Relaxed structures from a DFT study of acetylacetone (enol) adsorbed on 4H-SiC(0001), with one OH on each top Si atom

They can include metastable forms and reference structures, such as a clean host or a free molecule. Learned potentials proposed many of the starting structures, and made any amorphous part.

A slab (C53H32O14Si48), relaxed in r2SCAN+rVV10 with the first 36 atoms held:
147
Lattice="10.6518 0 0 -5.3259 9.2248 0 0 0 32" pbc="T T F"
H 0 0 5
H 5.326 0 5
H 2.663 1.538 5
H 7.989 1.538 5
H 0 3.075 5
H 5.326 3.075 5
H -2.663 4.613 5
H 2.663 4.613 5
H 0 6.15 5
H 5.326 6.15 5
H -2.663 7.688 5
H 2.663 7.688 5
C 0 0 6.098
C 5.326 0 6.098
C 2.663 1.537 6.098
C 7.989 1.537 6.098
C 0 3.075 6.098
C 5.326 3.075 6.098
C -2.663 4.612 6.098
C 2.663 4.612 6.098
C 0 6.15 6.098
C 5.326 6.15 6.098
C -2.663 7.687 6.098
C 2.663 7.687 6.098
Si 3.551 0 6.729
Si 8.877 0 6.729
Si 0.888 1.537 6.729
Si 6.213 1.537 6.729
Si -1.775 3.075 6.729
Si 3.551 3.075 6.729
Si 0.888 4.612 6.729
Si 6.213 4.612 6.729
Si -1.775 6.15 6.729
Si 3.551 6.15 6.729
Si -4.438 7.687 6.729
Si 0.888 7.687 6.729
C 3.55 0 8.617
C 8.877 0.002 8.616
C 0.888 1.536 8.616
C 6.214 1.536 8.617
C -1.775 3.076 8.617
C 3.551 3.076 8.617
C 0.888 4.611 8.617
C 6.214 4.611 8.617
C -1.775 6.151 8.617
C 3.552 6.151 8.617
C -4.438 7.686 8.617
C 0.888 7.686 8.616
Si 2.663 1.539 9.245
Si 7.989 1.539 9.246
Si 0 3.074 9.246
Si 5.327 3.073 9.247
Si -2.663 4.614 9.247
Si 2.664 4.614 9.245
Si 0 6.148 9.245
Si 5.327 6.148 9.248
Si -2.663 7.688 9.248
Si 2.663 7.689 9.244
Si -5.326 9.224 9.245
Si 0 9.223 9.246
C 2.663 1.541 11.128
C 7.989 1.542 11.129
C 0 3.071 11.128
C 5.327 3.07 11.13
C -2.662 4.617 11.131
C 2.664 4.617 11.128
C 0 6.146 11.128
C 5.328 6.145 11.132
C -2.663 7.689 11.133
C 2.663 7.692 11.126
C 0 9.22 11.129
C 5.326 9.221 11.127
Si 1.775 0.005 11.763
Si 7.101 0.006 11.762
Si 4.438 1.53 11.763
Si 9.764 1.532 11.764
Si 1.775 3.081 11.761
Si 7.103 3.082 11.766
Si -0.887 4.607 11.764
Si 4.439 4.606 11.764
Si -3.55 6.153 11.774
Si 1.776 6.157 11.76
Si -0.887 7.68 11.764
Si 4.438 7.682 11.761
C 4.443 7.674 13.648
C 1.78 0.015 13.654
C 7.107 0.016 13.652
C 4.443 1.519 13.656
C 9.77 1.522 13.656
C 1.781 3.09 13.652
C 7.108 3.091 13.658
C -0.881 4.597 13.653
C 4.443 4.594 13.656
C -3.545 6.161 13.673
C 1.782 6.167 13.651
C -0.881 7.67 13.656
Si 2.675 1.555 14.262
Si 8.001 1.554 14.265
Si 0.014 3.058 14.263
Si 5.339 3.054 14.26
Si -2.647 4.624 14.285
Si 2.674 4.631 14.258
Si 0.014 6.13 14.262
Si 5.332 6.134 14.268
Si -2.649 7.706 14.267
Si 2.676 7.707 14.259
Si -5.314 9.205 14.26
Si 0.013 9.206 14.263
O 2.763 1.631 15.911
O 8.099 1.613 15.915
O 0.128 2.973 15.914
O 5.473 2.98 15.902
O -2.443 4.654 15.918
O 2.749 4.719 15.91
O 0.115 6.045 15.914
O 5.383 6.093 15.911
O -2.541 7.806 15.914
O 2.767 7.783 15.912
O -5.222 9.126 15.913
O 0.125 9.13 15.912
H 1.949 1.98 16.306
H 7.289 1.958 16.323
H -0.691 2.653 16.325
H 1.953 5.135 16.28
H -0.675 5.634 16.303
H 4.571 5.747 16.315
H -3.345 8.178 16.31
H 1.971 8.177 16.304
H -0.682 8.79 16.328
H 4.622 8.751 16.3
H 4.683 2.676 16.376
H 7.461 4.689 16.539
H 1.982 3.626 18.222
H -3.061 6.824 18.235
H 5.508 3.466 18.421
O 6.602 4.52 18.355
H 6.026 7.674 18.394
O 4.54 3.159 18.576
C 5.944 5.546 18.668
C 6.647 6.862 18.776
C 3.889 4.266 18.868
C 4.545 5.472 18.941
C 2.435 4.088 19.102
H 3.991 6.368 19.181
H 1.943 5.036 19.306
H -3.8 7.07 19.83
H 2.278 3.407 19.942

A slab (C53H32O14Si48), relaxed in r2SCAN+rVV10 with the first 36 atoms held:
147
Lattice="10.6518 0 0 -5.3259 9.2248 0 0 0 32" pbc="T T F"
H 0 0 5
H 5.326 0 5
H 2.663 1.538 5
H 7.989 1.538 5
H 0 3.075 5
H 5.326 3.075 5
H -2.663 4.613 5
H 2.663 4.613 5
H 0 6.15 5
H 5.326 6.15 5
H -2.663 7.688 5
H 2.663 7.688 5
C 0 0 6.098
C 5.326 0 6.098
C 2.663 1.537 6.098
C 7.989 1.537 6.098
C 0 3.075 6.098
C 5.326 3.075 6.098
C -2.663 4.612 6.098
C 2.663 4.612 6.098
C 0 6.15 6.098
C 5.326 6.15 6.098
C -2.663 7.687 6.098
C 2.663 7.687 6.098
Si 3.551 0 6.729
Si 8.877 0 6.729
Si 0.888 1.537 6.729
Si 6.213 1.537 6.729
Si -1.775 3.075 6.729
Si 3.551 3.075 6.729
Si 0.888 4.612 6.729
Si 6.213 4.612 6.729
Si -1.775 6.15 6.729
Si 3.551 6.15 6.729
Si -4.438 7.687 6.729
Si 0.888 7.687 6.729
C 3.551 0 8.617
C 8.877 0.002 8.617
C 0.888 1.536 8.617
C 6.213 1.536 8.617
C -1.776 3.076 8.617
C 3.551 3.076 8.617
C 0.888 4.611 8.617
C 6.213 4.611 8.617
C -1.775 6.151 8.617
C 3.551 6.151 8.617
C -4.438 7.686 8.617
C 0.888 7.686 8.617
Si 2.663 1.539 9.246
Si 7.989 1.539 9.246
Si 0 3.073 9.245
Si 5.326 3.073 9.247
Si -2.663 4.614 9.246
Si 2.663 4.614 9.245
Si 0 6.148 9.245
Si 5.326 6.148 9.247
Si -2.663 7.688 9.247
Si 2.663 7.689 9.246
Si 0 9.223 9.246
Si 5.326 9.223 9.246
C 2.664 1.542 11.128
C 7.988 1.542 11.13
C 0 3.07 11.127
C 5.326 3.07 11.131
C -2.663 4.617 11.13
C 2.663 4.617 11.128
C 0.001 6.146 11.128
C 5.326 6.145 11.13
C -2.663 7.691 11.131
C 2.663 7.693 11.128
C 0 9.22 11.13
C 5.325 9.221 11.129
Si 1.775 0.007 11.762
Si 7.1 0.007 11.764
Si 4.438 1.53 11.766
Si 9.763 1.532 11.763
Si 1.775 3.081 11.762
Si 7.101 3.082 11.767
Si -0.887 4.606 11.762
Si 4.438 4.606 11.765
Si -3.551 6.154 11.768
Si 1.777 6.157 11.762
Si -0.887 7.68 11.764
Si 4.438 7.681 11.764
C -0.882 4.595 13.65
C 1.779 0.018 13.652
C 7.104 0.017 13.656
C 4.443 1.519 13.661
C 9.767 1.522 13.656
C 1.78 3.091 13.652
C 7.106 3.093 13.659
C 4.443 4.595 13.658
C -3.547 6.164 13.662
C 1.783 6.167 13.652
C -0.883 7.668 13.656
C 4.443 7.671 13.654
Si 2.673 1.556 14.265
Si 7.999 1.558 14.267
Si 0.012 3.057 14.26
Si 5.338 3.055 14.267
Si -2.649 4.632 14.274
Si 2.674 4.63 14.262
Si 0.014 6.127 14.26
Si 5.334 6.131 14.271
Si -2.654 7.706 14.259
Si 2.675 7.708 14.263
Si -5.315 9.207 14.259
Si 0.01 9.202 14.269
O 2.759 1.634 15.916
O 8.091 1.627 15.917
O 0.134 2.991 15.908
O 5.442 2.979 15.915
O -2.483 4.679 15.912
O 2.77 4.698 15.912
O 0.131 6.046 15.906
O 5.413 6.067 15.917
O -2.568 7.798 15.907
O 2.762 7.8 15.916
O -5.217 9.134 15.91
O 0.11 9.113 15.92
H 1.966 2.034 16.308
H 7.301 2.024 16.319
H 4.643 2.619 16.33
H -0.674 2.679 16.343
H 1.95 5.025 16.315
H -0.614 5.59 16.33
H 4.641 5.641 16.32
H -3.36 8.207 16.29
H 1.975 8.23 16.291
H -0.674 8.708 16.326
H 4.628 8.775 16.312
H 7.438 5.022 16.449
H 1.485 6.732 18.118
H 5.856 7.424 18.109
H -1.646 5.124 18.609
O -3.056 5.631 18.571
H -3.781 8.809 18.619
O -0.623 5.245 18.685
C -2.862 6.856 18.774
C -4.048 7.772 18.821
C -0.464 6.535 18.903
C 0.946 6.975 19.037
C -1.549 7.376 18.973
H -1.4 8.433 19.14
H 1.015 8.044 19.223
H 1.429 6.428 19.85
H 6.165 7.723 19.821

A slab (C53H32O14Si48), relaxed in r2SCAN+rVV10 with the first 36 atoms held:
147
Lattice="10.6518 0 0 -5.3259 9.2248 0 0 0 32" pbc="T T F"
H 0 0 5
H 5.326 0 5
H 2.663 1.538 5
H 7.989 1.538 5
H 0 3.075 5
H 5.326 3.075 5
H -2.663 4.613 5
H 2.663 4.613 5
H 0 6.15 5
H 5.326 6.15 5
H -2.663 7.688 5
H 2.663 7.688 5
C 0 0 6.098
C 5.326 0 6.098
C 2.663 1.537 6.098
C 7.989 1.537 6.098
C 0 3.075 6.098
C 5.326 3.075 6.098
C -2.663 4.612 6.098
C 2.663 4.612 6.098
C 0 6.15 6.098
C 5.326 6.15 6.098
C -2.663 7.687 6.098
C 2.663 7.687 6.098
Si 3.551 0 6.729
Si 8.877 0 6.729
Si 0.888 1.537 6.729
Si 6.213 1.537 6.729
Si -1.775 3.075 6.729
Si 3.551 3.075 6.729
Si 0.888 4.612 6.729
Si 6.213 4.612 6.729
Si -1.775 6.15 6.729
Si 3.551 6.15 6.729
Si -4.438 7.687 6.729
Si 0.888 7.687 6.729
C 3.551 0 8.617
C 8.878 0.001 8.617
C 0.888 1.536 8.617
C 6.214 1.536 8.617
C -1.774 3.076 8.617
C 3.551 3.075 8.617
C 0.888 4.611 8.617
C 6.214 4.611 8.617
C -1.775 6.151 8.617
C 3.552 6.15 8.617
C -4.438 7.686 8.617
C 0.889 7.686 8.617
Si 2.664 1.538 9.246
Si 7.99 1.538 9.246
Si 0.001 3.072 9.247
Si 5.327 3.073 9.246
Si -2.662 4.614 9.247
Si 2.664 4.613 9.246
Si 0.001 6.148 9.245
Si 5.327 6.148 9.247
Si -2.662 7.688 9.246
Si 2.664 7.688 9.246
Si -5.325 9.223 9.247
Si 0.001 9.223 9.246
C 2.664 1.54 11.129
C 7.991 1.54 11.129
C 0.001 3.069 11.13
C 5.327 3.07 11.128
C -2.661 4.616 11.13
C 2.665 4.615 11.129
C 0.002 6.145 11.128
C 5.328 6.145 11.13
C -2.662 7.69 11.13
C 2.665 7.691 11.129
C 0.001 9.22 11.129
C 5.327 9.22 11.131
Si 1.777 0.005 11.765
Si 7.103 0.005 11.763
Si 4.439 1.53 11.763
Si 9.765 1.531 11.767
Si 1.777 3.08 11.764
Si 7.103 3.079 11.762
Si -0.885 4.606 11.764
Si 4.44 4.605 11.764
Si -3.55 6.154 11.767
Si 1.777 6.155 11.762
Si -0.886 7.68 11.763
Si 4.44 7.68 11.765
C 1.783 0.014 13.657
C 7.108 0.014 13.653
C 4.445 1.52 13.656
C 9.771 1.52 13.662
C 1.783 3.089 13.656
C 7.108 3.088 13.651
C -0.879 4.596 13.655
C 4.446 4.594 13.656
C -3.544 6.163 13.661
C 1.783 6.165 13.653
C -0.88 7.67 13.654
C 4.446 7.67 13.657
Si 2.677 1.555 14.264
Si 8 1.554 14.268
Si 0.014 3.056 14.269
Si 5.341 3.055 14.261
Si -2.648 4.625 14.263
Si 2.677 4.63 14.262
Si 0.015 6.131 14.263
Si 5.339 6.129 14.272
Si -2.647 7.703 14.263
Si 2.677 7.706 14.264
Si -5.311 9.204 14.267
Si 0.014 9.205 14.262
O 2.772 1.632 15.915
O 8.087 1.612 15.915
O 0.148 2.986 15.914
O 5.457 2.989 15.91
O -2.502 4.66 15.9
O 2.769 4.721 15.913
O 0.137 6.077 15.912
O 5.425 6.061 15.918
O -2.536 7.789 15.913
O 2.767 7.784 15.915
O -5.198 9.124 15.916
O 0.109 9.134 15.913
H 1.956 1.98 16.308
H 7.282 1.968 16.324
H 4.66 2.647 16.341
H 1.989 5.158 16.293
H 4.641 5.662 16.325
H -3.339 8.156 16.315
H 1.972 8.178 16.308
H -0.697 8.767 16.31
H 4.642 8.796 16.333
H -0.658 2.732 16.392
H 7.341 4.804 16.415
H -0.671 5.785 16.365
H 1.172 3.857 17.994
H 6.356 7.099 18.181
H 8.337 3.695 18.543
O -1.325 3.408 18.583
O 7.226 4.715 18.601
C -0.67 4.532 18.774
C -2.761 5.766 18.784
H -2.845 7.927 18.828
C 0.803 4.387 18.874
C -1.338 5.733 18.871
C -3.499 7.063 18.926
H 1.296 5.353 18.957
H -0.777 6.644 19.02
H 1.051 3.778 19.747
H -3.971 7.09 19.912

A slab (C53H32O14Si48), relaxed in r2SCAN+rVV10 with the first 36 atoms held:
147
Lattice="10.6518 0 0 -5.3259 9.2248 0 0 0 32" pbc="T T F"
H 0 0 5
H 5.326 0 5
H 2.663 1.538 5
H 7.989 1.538 5
H 0 3.075 5
H 5.326 3.075 5
H -2.663 4.613 5
H 2.663 4.613 5
H 0 6.15 5
H 5.326 6.15 5
H -2.663 7.688 5
H 2.663 7.688 5
C 0 0 6.098
C 5.326 0 6.098
C 2.663 1.537 6.098
C 7.989 1.537 6.098
C 0 3.075 6.098
C 5.326 3.075 6.098
C -2.663 4.612 6.098
C 2.663 4.612 6.098
C 0 6.15 6.098
C 5.326 6.15 6.098
C -2.663 7.687 6.098
C 2.663 7.687 6.098
Si 3.551 0 6.729
Si 8.877 0 6.729
Si 0.888 1.537 6.729
Si 6.213 1.537 6.729
Si -1.775 3.075 6.729
Si 3.551 3.075 6.729
Si 0.888 4.612 6.729
Si 6.213 4.612 6.729
Si -1.775 6.15 6.729
Si 3.551 6.15 6.729
Si -4.438 7.687 6.729
Si 0.888 7.687 6.729
C 3.551 0.001 8.617
C 8.877 0.001 8.616
C 0.888 1.536 8.617
C 6.213 1.536 8.617
C -1.776 3.076 8.617
C 3.55 3.076 8.617
C 0.887 4.611 8.617
C 6.213 4.611 8.617
C -1.776 6.151 8.617
C 3.551 6.151 8.617
C -4.438 7.686 8.617
C 0.887 7.686 8.617
Si 2.663 1.539 9.246
Si 7.988 1.539 9.245
Si 0 3.073 9.246
Si 5.325 3.073 9.246
Si -2.663 4.614 9.246
Si 2.663 4.614 9.245
Si 0 6.148 9.246
Si 5.326 6.148 9.246
Si -2.663 7.688 9.247
Si 2.663 7.689 9.246
Si 0 9.222 9.247
Si 5.326 9.222 9.245
C 2.663 1.541 11.129
C 7.988 1.541 11.127
C 0 3.07 11.129
C 5.325 3.07 11.129
C -2.663 4.617 11.13
C 2.663 4.617 11.128
C -0.001 6.145 11.13
C 5.326 6.145 11.129
C -2.663 7.691 11.131
C 2.663 7.692 11.129
C -0.001 9.219 11.131
C 5.326 9.219 11.128
Si 1.775 0.006 11.765
Si 7.1 0.006 11.764
Si 4.438 1.53 11.765
Si 9.764 1.53 11.761
Si 1.776 3.081 11.762
Si 7.1 3.081 11.762
Si -0.888 4.606 11.765
Si 4.437 4.606 11.763
Si -3.551 6.156 11.766
Si 1.775 6.157 11.763
Si -0.888 7.679 11.768
Si 4.438 7.68 11.764
C 9.768 1.518 13.649
C 1.78 0.016 13.657
C 7.105 0.018 13.657
C 4.442 1.519 13.659
C 1.782 3.092 13.652
C 7.104 3.092 13.65
C -0.883 4.594 13.659
C 4.442 4.595 13.654
C -3.547 6.166 13.658
C 1.779 6.168 13.653
C -0.882 7.667 13.662
C 4.442 7.67 13.656
Si 2.674 1.557 14.266
Si 7.999 1.56 14.261
Si 0.012 3.051 14.258
Si 5.336 3.056 14.263
Si -2.654 4.629 14.266
Si 2.673 4.633 14.261
Si 0.012 6.126 14.272
Si 5.336 6.129 14.267
Si -2.652 7.705 14.268
Si 2.674 7.708 14.262
Si 0.011 9.204 14.269
Si 5.336 9.205 14.262
O 2.764 1.639 15.916
O 8.108 1.636 15.906
O 0.124 2.956 15.904
O 5.448 2.998 15.907
O -2.546 4.682 15.91
O 2.752 4.731 15.913
O 0.148 6.046 15.919
O 5.428 6.057 15.915
O -2.544 7.785 15.916
O 2.768 7.789 15.915
O -5.223 9.13 15.914
O 0.105 9.122 15.92
H 1.95 2 16.305
H 7.39 2.127 16.341
H -0.653 2.544 16.317
H 4.672 2.618 16.345
H 1.974 5.191 16.273
H 4.636 5.668 16.319
H -3.347 8.136 16.331
H 1.967 8.171 16.31
H -0.692 8.733 16.315
H 4.628 8.754 16.311
H 7.292 4.971 16.351
H -0.6 5.638 16.384
H 1.597 3.767 18.067
H 6.764 0.577 18.255
O 7.634 2.949 18.539
H -1.932 4.013 18.508
O -0.957 4.329 18.602
H 2.98 8.998 18.675
C 8.322 1.93 18.791
C 7.636 0.601 18.909
C -0.282 3.232 18.87
C -0.917 2.017 18.977
C 1.183 3.419 19.016
H -0.338 1.129 19.182
H 1.676 2.493 19.302
H 1.387 4.189 19.762
H 7.289 0.474 19.939
